Relaxed surfaces of Sr3ZrSi2O9 (P-3m1)

Miller indices refer to the conventional cell with roughly a = 5.4 Å, c = 6.6 Å. A slab's termination, or an adsorbate's site, needn't be the most stable one. Unless it was free, the lattice is the bulk crystal's, which may come from another functional.

A (10-10) slab (27 O, 6 Si, 9 Sr and 3 Zr atoms), relaxed in r2SCAN:
45
Lattice="5.3786 0 0 0 6.6386 0 0 0 29.374" pbc="T T F"
O 5.318 3.546 7.492
Sr 5.318 1.321 8.171
O 2.629 1.387 8.416
Si 5.319 4.426 8.784
O 1.202 5.411 9.086
O 4.058 5.411 9.088
Zr 2.629 0.098 9.851
Sr 2.63 3.332 10.077
O 5.32 3.358 10.099
O 1.182 1.235 10.839
O 4.078 1.235 10.838
Si 5.319 2.239 11.6
O 2.63 5.401 11.648
Sr 5.318 5.527 11.639
O 1.282 3.308 12.355
O 3.979 3.308 12.355
O 5.319 1.219 13.03
Sr 2.629 1.191 13.101
Si 2.629 4.397 13.109
O 1.375 5.418 13.847
O 3.885 5.417 13.846
Zr 5.318 0 14.687
O 2.63 3.319 14.687
Sr 5.318 3.319 14.687
O 1.375 1.221 15.527
O 3.885 1.221 15.528
Si 2.629 2.241 16.265
Sr 2.629 5.448 16.272
O 5.319 5.42 16.344
O 1.282 3.33 17.019
O 3.979 3.33 17.019
Sr 5.318 1.111 17.735
O 2.63 1.238 17.726
Si 5.319 4.4 17.774
O 1.182 5.404 18.535
O 4.078 5.404 18.536
Sr 2.63 3.306 19.297
O 5.32 3.281 19.274
Zr 2.629 6.541 19.523
O 1.202 1.228 20.288
O 4.058 1.227 20.286
Si 5.319 2.212 20.59
O 2.629 5.252 20.958
Sr 5.318 5.318 21.203
O 5.318 3.092 21.882

A (10-10) slab (27 O, 6 Si, 9 Sr and 3 Zr atoms), relaxed in r2SCAN with the first 15 atoms held:
45
Lattice="5.3786 0 0 0 6.6386 0 0 0 28.704" pbc="T T F"
O 1.345 3.319 12.358
O 4.034 3.319 12.358
O 0 1.229 13.028
Sr 2.689 1.206 13.134
Si 2.689 4.383 13.134
O 1.437 5.41 13.857
O 3.942 5.41 13.857
Zr 0 0 14.687
Sr 0 3.319 14.687
O 2.689 3.319 14.687
O 1.437 1.229 15.517
O 3.942 1.229 15.517
Si 2.689 2.256 16.24
Sr 2.689 5.433 16.24
O 0 5.41 16.346
O 0.772 3.517 7.525
O 4.607 3.517 7.525
Sr 0 1.261 8.28
O 2.689 1.347 8.437
Si 0 4.419 8.779
O 1.225 5.461 9.124
O 4.154 5.461 9.124
Zr 2.689 0.09 9.885
Sr 2.689 3.327 10.055
O 0 3.356 10.078
O 1.241 1.254 10.851
O 4.138 1.254 10.851
Si 0 2.243 11.609
Sr 0 5.527 11.636
O 2.689 5.402 11.669
O 1.345 3.33 17.003
O 4.033 3.33 17.003
O 2.689 1.238 17.71
Sr 0 1.132 17.756
Si 0 4.397 17.767
O 1.239 5.403 18.529
O 4.139 5.403 18.529
O 0 3.302 19.278
Sr 2.689 3.298 19.265
Zr 2.689 6.563 19.501
O 1.238 1.198 20.253
O 4.14 1.198 20.253
Si 0 2.235 20.711
O 2.689 5.235 20.932
Sr 0 5.344 20.963
